Relaxed structures: R-3m PtCoO2(01-12) on Fm-3m Ag(110)

2 cells of PtCoO2(01-12) on 3 of Ag(110), with [2-1-10] along [1-10]; the film is strained by +2.5% and −0.6% in the plane and −0.6% along its normal. The learned potential PET-MAD placed the film on the substrate, for up to three pairs of terminations. DFT then relaxed up to 6 Å on each side of the interface, with the rest of the substrate held and the rest of the film rigid, and the same atoms of each slab alone.

The interface (24 Ag, 10 Co, 20 O and 10 Pt atoms), relaxed in r2SCAN+rVV10:
64
Lattice="2.8869 0 0 0 12.248 0 0 0 35.84" pbc="T T F"
Ag 1.444 2.042 6.897
Ag 1.444 6.125 6.897
Ag 1.444 10.208 6.897
Ag 0.003 0.001 8.22
Ag 0.003 4.084 8.22
Ag 0.003 8.166 8.22
Ag 1.448 2.042 9.721
Ag 1.448 6.125 9.721
Ag 1.448 10.207 9.721
Ag 0.001 0.001 11.144
Ag 0.001 4.083 11.144
Ag 0.001 8.166 11.144
Ag 1.443 1.982 12.549
Ag 1.443 6.197 12.571
Ag 1.442 10.215 12.6
Ag 2.884 4.092 13.908
Ag 2.884 8.305 14.12
Ag 2.883 12.142 14.12
Ag 1.438 2.041 15.324
Ag 1.438 6.11 15.39
Ag 1.439 10.334 15.869
Ag 2.878 4.056 16.649
Ag 2.882 7.955 16.879
Ag 2.882 0.386 17.05
O 1.44 9.87 18.637
O 1.44 3.729 18.67
Co 2.883 10.941 19.135
Pt 1.44 1.797 19.196
Co 2.884 4.842 19.175
Pt 1.44 7.973 19.237
O 1.44 6.002 19.667
O 1.44 12.095 19.671
O 2.884 4.365 20.995
O 2.884 10.485 20.988
Pt 2.884 2.435 21.5
Co 1.44 5.497 21.485
Pt 2.883 8.568 21.518
Co 1.44 11.613 21.483
O 2.884 0.501 22.001
O 2.884 6.629 22.007
O 1.44 4.991 23.311
O 1.44 11.114 23.312
Pt 1.44 3.059 23.817
Co 2.884 6.122 23.819
Pt 1.44 9.183 23.817
Co 2.884 12.247 23.819
O 1.44 1.126 24.327
O 1.44 7.25 24.327
O 2.884 5.612 25.626
O 2.884 11.736 25.626
Pt 2.883 3.675 26.104
Pt 2.883 9.799 26.104
Co 1.44 0.61 26.151
Co 1.44 6.734 26.151
O 2.884 1.739 26.635
O 2.884 7.863 26.635
O 1.439 0.123 27.994
O 1.439 6.247 27.994
Co 2.883 1.335 28.435
Pt 1.439 4.276 28.384
Co 2.883 7.459 28.435
Pt 1.439 10.4 28.384
O 1.438 2.399 28.928
O 1.438 8.523 28.928

The strained slab of R-3m PtCoO2(01-12) alone (10 Co, 20 O and 10 Pt atoms), relaxed in r2SCAN+rVV10:
40
Lattice="2.8869 0 0 0 12.248 0 0 0 24" pbc="T T F"
O 1.439 3.727 6.854
O 1.439 9.851 6.854
Pt 1.439 1.847 7.411
Co 2.883 4.782 7.364
Pt 1.439 7.971 7.412
Co 2.883 10.906 7.364
O 1.439 5.992 7.825
O 1.439 12.116 7.825
O 2.883 4.385 9.174
O 2.882 10.509 9.174
Pt 2.882 2.461 9.697
Co 1.439 5.521 9.656
Pt 2.882 8.585 9.697
Co 1.439 11.645 9.656
O 2.882 0.529 10.186
O 2.882 6.653 10.186
O 1.439 5.016 11.491
O 1.439 11.139 11.491
Co 2.882 0.023 12.003
Pt 1.439 3.084 12.002
Co 2.882 6.147 12.003
Pt 1.439 9.208 12.002
O 1.439 1.15 12.512
O 1.439 7.274 12.512
O 2.883 5.637 13.81
O 2.883 11.761 13.81
Co 1.438 0.634 14.335
Pt 2.882 3.7 14.289
Co 1.438 6.758 14.335
Pt 2.882 9.824 14.289
O 2.883 1.763 14.819
O 2.883 7.887 14.819
O 1.437 0.148 16.178
O 1.437 6.272 16.178
Co 2.881 1.359 16.62
Pt 1.438 4.301 16.568
Co 2.881 7.483 16.62
Pt 1.438 10.425 16.568
O 1.436 2.424 17.112
O 1.436 8.548 17.112
